Relaxed crystal structures

LiNb2O5 (P1), relaxed in r2SCAN:
{"group": "P1", "cell": {"a": 5.871, "b": 5.133, "c": 7.23, "alpha": 89.55, "beta": 109.24, "gamma": 114.49}, "sites": [["Li", "1a", 0.73, 0.3584, 0.315], ["Li", "1a", 0.6407, 0.4515, 0.7107], ["Nb", "1a", 0.0043, 0.0445, 0.0549], ["Nb", "1a", 0.334, 0.6722, 0.3076], ["Nb", "1a", 0.0681, 1.0251, 0.5804], ["Nb", "1a", 0.2728, 0.7025, 0.7864], ["O", "1a", 0.0859, 0.8811, 0.3057], ["O", "1a", 0.0817, 0.2297, 0.8133], ["O", "1a", 0.9162, 0.3046, 0.1455], ["O", "1a", 0.9006, 0.6045, 0.5877], ["O", "1a", 0.28, 0.4773, 0.5361], ["O", "1a", 0.2417, 0.8113, 0.0281], ["O", "1a", 0.4372, 0.0534, 0.6815], ["O", "1a", 0.4017, 0.3976, 0.2021], ["O", "1a", 0.6731, 0.747, 0.9055], ["O", "1a", 0.6737, 0.9682, 0.4117]]}

LiCaAsO4 (Pnma), relaxed in r2SCAN:
{"group": "Pnma", "cell": {"a": 11.206, "b": 6.487, "c": 4.974}, "sites": [["Li", "4a", 0, 0, 0], ["Ca", "4c", 0.2768, 0.25, 0.9688], ["As", "4c", 0.0829, 0.25, 0.4055], ["O", "4c", 0.0867, 0.25, 0.7423], ["O", "4c", 0.4458, 0.25, 0.2359], ["O", "8d", 0.1543, 0.0445, 0.265]]}
